Relaxed structures from a DFT study of an adlayer of acac on Si-terminated NiSi2(111)

They can include metastable forms and reference structures, such as a clean host or a free molecule. Learned potentials proposed many of the starting structures, and made any amorphous part.

A slab (C35H49Ni36O14Si72), relaxed in rev-vdW-DF2 with the first 54 atoms held:
206
Lattice="11.5344 0 0 -5.7672 9.9891 0 0 0 32.5" pbc="T T F"
Si 0 2.22 6
Si 3.845 2.22 6
Si 7.69 2.22 6
Si -1.922 5.55 6
Si 1.922 5.55 6
Si 5.767 5.55 6
Si -3.845 8.879 6
Si 0 8.879 6
Si 3.845 8.879 6
Ni 1.922 1.11 6.785
Ni 5.767 1.11 6.785
Ni 9.612 1.11 6.785
Ni 0 4.44 6.785
Ni 3.845 4.44 6.785
Ni 7.69 4.44 6.785
Ni -1.922 7.769 6.785
Ni 1.922 7.769 6.785
Ni 5.767 7.769 6.785
Si 0 0 7.57
Si 3.845 0 7.57
Si 7.69 0 7.57
Si -1.922 3.33 7.57
Si 1.922 3.33 7.57
Si 5.767 3.33 7.57
Si -3.845 6.659 7.57
Si 0 6.659 7.57
Si 3.845 6.659 7.57
Si 1.922 1.11 9.139
Si 5.767 1.11 9.139
Si 9.612 1.11 9.139
Si 0 4.44 9.139
Si 3.845 4.44 9.139
Si 7.69 4.44 9.139
Si -1.922 7.769 9.139
Si 1.922 7.769 9.139
Si 5.767 7.769 9.139
Ni 0 0 9.924
Ni 3.845 0 9.924
Ni 7.69 0 9.924
Ni -1.922 3.33 9.924
Ni 1.922 3.33 9.924
Ni 5.767 3.33 9.924
Ni -3.845 6.659 9.924
Ni 0 6.659 9.924
Ni 3.845 6.659 9.924
Si 0 2.22 10.709
Si 3.845 2.22 10.709
Si 7.69 2.22 10.709
Si -1.922 5.55 10.709
Si 1.922 5.55 10.709
Si 5.767 5.55 10.709
Si -3.845 8.879 10.709
Si 0 8.879 10.709
Si 3.845 8.879 10.709
Si -1.896 3.32 12.282
Si 1.925 3.288 12.292
Si 5.772 3.308 12.289
Si -3.815 6.645 12.292
Si 0.012 6.637 12.277
Si 3.858 6.632 12.31
Si -5.733 9.961 12.301
Si -1.906 9.957 12.286
Si 1.947 9.973 12.284
Ni 3.84 2.168 13.05
Ni 7.705 2.223 13.013
Ni -1.9 5.543 13.035
Ni 1.898 5.503 13.048
Ni 5.813 5.526 13.04
Ni 0.02 8.854 13.032
Ni 3.865 8.856 13.05
Ni 0.017 2.191 13.051
Ni -3.801 8.856 13.057
Si 3.86 4.414 13.73
Si 5.794 1.087 13.798
Si 9.623 1.103 13.842
Si 1.924 7.724 13.83
Si 5.813 7.749 13.846
Si -0.014 4.381 13.945
Si 7.738 4.419 13.922
Si -1.887 7.748 13.947
Si 1.911 1.068 13.951
Si 7.759 2.199 15.4
Si -1.87 5.534 15.422
Si 0.033 8.848 15.45
Si -0.016 2.152 15.534
Si 3.83 2.154 15.494
Si 1.873 5.465 15.496
Si 5.841 5.504 15.503
Si 3.894 8.773 15.479
Si -3.746 8.825 15.552
Ni 3.857 4.417 15.943
Ni 5.79 1.097 16.031
Ni 9.614 0.967 16.092
Ni 1.942 7.691 16.097
Ni 5.853 7.706 16.103
Ni 1.958 1.041 16.249
Ni 7.796 4.401 16.242
Ni -0.069 4.339 16.278
Ni -1.805 7.714 16.259
Si 1.894 9.911 16.836
Si 5.69 3.319 16.859
Si 3.862 6.561 16.897
Si 2.004 3.322 16.968
Si -3.734 6.565 17.033
Si 5.721 9.937 17.024
Si 4.007 0.005 17.11
Si 0.153 6.52 17.115
H 7.504 2.469 17.778
Si -1.894 3.951 17.814
H 5.953 7.736 18.246
O 9.676 2.275 18.399
O 5.418 3.229 18.611
O 2.596 3.602 18.55
O 4.057 6.282 18.574
O 0.779 6.101 18.703
O 11.087 0 18.815
O 4.538 0.237 18.766
C 7.45 2.199 18.828
O -3.654 6.462 18.799
H 2.555 8.326 18.804
H 2.264 1.226 18.922
H 0.48 2.176 18.863
H -1.533 7.243 19.116
C 8.724 1.975 19.289
C 6.227 7.947 19.284
H -0.234 8.443 19.286
H -3.757 9.546 19.27
C 6.27 2.618 19.416
H 0.055 3.762 19.503
O -1.856 4.574 19.471
C 2.402 0.48 19.708
C 0.659 2.869 19.692
C 2.058 3.29 19.738
C 3.76 6.894 19.734
C 7.313 7.233 19.717
C 5.722 9.15 19.745
C -0.713 7.576 19.766
C 2.946 7.983 19.768
C 3.82 0.26 19.917
C 0.319 6.559 19.877
H 9.431 0.393 20.363
H 7.247 4.792 20.377
H 5.091 5.464 20.549
H 1.892 0.728 20.636
C 9.178 1.436 20.564
H 0.374 2.42 20.643
O 1.445 9.511 20.576
H 3.827 3.773 20.698
H -1.071 7.864 20.748
C 5.915 2.572 20.831
C -2.267 4.367 20.752
H 10.09 1.937 20.876
H 4.993 1.984 20.934
C 2.823 3.41 20.859
C 4.406 6.238 20.904
C 2.312 8.668 20.871
H 1.72 5.465 21.005
C 4.422 0.089 21.129
C 7.968 4.489 21.133
C 0.887 6.162 21.058
H -2.68 6.763 21.132
C -3.592 7.345 21.052
H -0.27 9.921 21.132
H 5.685 3.568 21.218
C 5.699 9.532 21.18
H 8.412 1.452 21.341
H -3.343 8.392 21.27
H -0.119 0.617 21.354
H 6.683 2.091 21.439
H -0.221 4.242 21.43
H 4.985 6.94 21.513
H 3.664 5.774 21.565
H 4.848 9.046 21.672
H -4.941 9.172 21.695
C -1.228 4.157 21.81
H 7.241 7.019 21.833
C 2.419 3.102 22.224
H -1.31 3.176 22.291
C 2.654 8.552 22.345
C 0.417 6.512 22.387
C 3.8 0.084 22.451
C 7.445 4.479 22.505
O 1.295 2.701 22.557
H -1.363 4.907 22.596
O -0.58 7.212 22.642
H 3.286 7.706 22.631
O 2.583 0.013 22.669
O 6.405 5.111 22.746
H 3.155 9.485 22.652
H 1.714 8.522 22.91
H 4.299 2.583 23.148
H 3.961 4.299 23.213
H 8.523 2.742 23.324
C 3.485 3.309 23.284
H 5.685 0.666 23.405
H 2.245 5.81 23.375
C 4.763 0.104 23.622
C 8.042 3.676 23.644
C 1.166 5.896 23.553
H 0.789 4.874 23.721
H -0.717 9.047 23.82
H 8.799 4.269 24.181
H 3.048 3.165 24.278
H 7.228 3.458 24.347
H 4.261 0.508 24.509
H 0.982 6.489 24.458

A slab (C35H49Ni36O14Si72), relaxed in rev-vdW-DF2 with the first 54 atoms held:
206
Lattice="11.5344 0 0 -5.7672 9.9891 0 0 0 32.5" pbc="T T F"
Si 0 2.22 6
Si 3.845 2.22 6
Si 7.69 2.22 6
Si -1.922 5.55 6
Si 1.922 5.55 6
Si 5.767 5.55 6
Si -3.845 8.879 6
Si 0 8.879 6
Si 3.845 8.879 6
Ni 1.922 1.11 6.785
Ni 5.767 1.11 6.785
Ni 9.612 1.11 6.785
Ni 0 4.44 6.785
Ni 3.845 4.44 6.785
Ni 7.69 4.44 6.785
Ni -1.922 7.769 6.785
Ni 1.922 7.769 6.785
Ni 5.767 7.769 6.785
Si 0 0 7.57
Si 3.845 0 7.57
Si 7.69 0 7.57
Si -1.922 3.33 7.57
Si 1.922 3.33 7.57
Si 5.767 3.33 7.57
Si -3.845 6.659 7.57
Si 0 6.659 7.57
Si 3.845 6.659 7.57
Si 1.922 1.11 9.139
Si 5.767 1.11 9.139
Si 9.612 1.11 9.139
Si 0 4.44 9.139
Si 3.845 4.44 9.139
Si 7.69 4.44 9.139
Si -1.922 7.769 9.139
Si 1.922 7.769 9.139
Si 5.767 7.769 9.139
Ni 0 0 9.924
Ni 3.845 0 9.924
Ni 7.69 0 9.924
Ni -1.922 3.33 9.924
Ni 1.922 3.33 9.924
Ni 5.767 3.33 9.924
Ni -3.845 6.659 9.924
Ni 0 6.659 9.924
Ni 3.845 6.659 9.924
Si 0 2.22 10.709
Si 3.845 2.22 10.709
Si 7.69 2.22 10.709
Si -1.922 5.55 10.709
Si 1.922 5.55 10.709
Si 5.767 5.55 10.709
Si -3.845 8.879 10.709
Si 0 8.879 10.709
Si 3.845 8.879 10.709
Si -1.884 3.314 12.28
Si 1.935 3.301 12.289
Si 5.783 3.32 12.285
Si -3.813 6.65 12.291
Si 0.001 6.632 12.277
Si 3.861 6.635 12.316
Si -5.733 9.975 12.296
Si -1.917 9.982 12.28
Si 1.941 9.974 12.287
Ni 3.853 2.201 13.05
Ni 7.716 2.221 13.012
Ni -1.905 5.524 13.044
Ni 1.898 5.505 13.047
Ni 5.815 5.531 13.028
Ni -0.008 8.861 13.025
Ni 0.037 2.197 13.076
Ni -3.807 8.874 13.059
Ni 3.872 8.875 13.056
Si 5.794 1.103 13.775
Si 3.86 4.44 13.804
Si 1.918 7.736 13.771
Si 5.814 7.75 13.848
Si 9.638 1.121 13.861
Si 7.727 4.414 13.932
Si -1.91 7.728 13.925
Si 1.943 1.089 13.973
Si -0.005 4.393 13.976
Si 7.768 2.204 15.396
Si -1.885 5.504 15.447
Si -0.024 8.843 15.421
Si 0.044 2.184 15.545
Si 3.849 2.22 15.478
Si 1.874 5.493 15.508
Si 5.853 5.519 15.487
Si -3.748 8.85 15.519
Si 3.894 8.788 15.473
Ni 5.809 1.115 16.002
Ni 3.862 4.494 16.043
Ni 1.904 7.719 16.007
Ni 9.643 1.001 16.118
Ni 5.86 7.715 16.105
Ni -1.863 7.688 16.234
Ni 2.032 1.091 16.287
Ni -0.04 4.351 16.33
Ni 7.774 4.37 16.263
Si 1.877 9.885 16.73
Si 5.655 3.29 16.856
Si 3.862 6.682 16.933
Si -5.748 9.956 16.933
Si 2.043 3.442 17.108
Si -3.763 6.52 17.094
Si 0.121 6.606 17.098
Si -1.687 9.918 17.091
Si -1.804 3.793 17.763
O 9.48 2.076 18.142
H -4.544 8.421 18.081
H 7.509 3.463 18.202
O 3.592 7.193 18.535
O 5.191 3.021 18.573
O -0.802 9.8 18.617
O 11.189 0.091 18.692
O 0.713 6.537 18.715
H 1.228 1.734 18.801
O 2.388 3.953 18.752
C 8.408 1.754 18.92
C 7.385 2.635 18.949
O 7.722 6.333 18.922
H -1.514 7.725 18.951
H 5.659 5.754 19.091
C -4.633 8.431 19.168
H 3.322 9.741 19.209
H 2.496 0.135 19.333
H -0.003 2.876 19.291
H 3.376 1.655 19.382
O -1.751 4.186 19.448
C 6.09 2.657 19.462
H 4.264 4.795 19.497
C 0.903 2.37 19.635
H -1.893 6.147 19.599
C 6.021 9.382 19.632
H 7.39 0.067 19.665
C 8.408 0.474 19.657
C 4.855 5.657 19.83
C 3.967 6.831 19.782
C -1.338 7.058 19.8
C -4.134 7.301 19.767
C 3.227 0.706 19.916
C 1.952 3.361 19.882
C 0.062 6.668 19.889
C -1.266 9.976 19.879
H 2.671 8.284 20.425
H 0.685 1.799 20.53
H 7.506 4.59 20.547
H 8.702 0.637 20.711
H -1.677 7.472 20.744
C -2.043 3.987 20.764
H 5.281 5.462 20.818
C 3.402 7.565 20.782
H 2.849 0.853 20.929
C 5.698 2.559 20.873
H 0.414 9.115 20.855
H 4.661 2.249 21.007
H 1.699 5.998 21.021
C -0.563 9.583 20.973
C 2.519 3.64 21.101
H 3.307 4.385 21.144
C 0.68 6.362 21.066
C 5.726 9.67 21.055
H 10.625 0.333 21.172
H 0.033 3.94 21.212
C -3.994 7.155 21.234
H 5.789 3.563 21.325
C 8.246 4.23 21.255
H 6.386 1.91 21.429
H 0.828 0.159 21.54
H -3.189 6.473 21.51
C -0.908 3.585 21.627
H 5.554 8.742 21.603
H -0.85 2.493 21.738
H 6.622 6.749 21.682
H -3.778 8.132 21.69
C 3.562 7.681 22.224
C 2.274 2.913 22.348
C 0.06 6.412 22.384
C -1.06 9.709 22.35
O 1.359 2.099 22.528
H -1.008 4.004 22.628
C 7.76 4.17 22.63
H 4.654 5.804 22.625
O -1.125 6.702 22.617
O -2.256 9.834 22.641
O 2.993 8.638 22.776
O 6.614 4.608 22.853
C 4.385 6.757 23.084
H 0.947 9.304 23.138
H 4.094 3.799 23.247
H 1.813 5.446 23.258
H 5.317 7.265 23.381
C -0.021 9.717 23.447
C 3.256 3.133 23.484
H 9.027 2.641 23.554
C 0.954 6.058 23.555
H 5.912 0.78 23.747
H 3.639 2.141 23.77
C 8.514 3.581 23.798
H 3.834 6.573 24.016
H 1.338 6.991 23.998
H -2.264 4.298 24.158
H 0.365 5.538 24.323
H -0.414 9.186 24.324
H 2.715 3.522 24.359
H 7.793 3.414 24.607
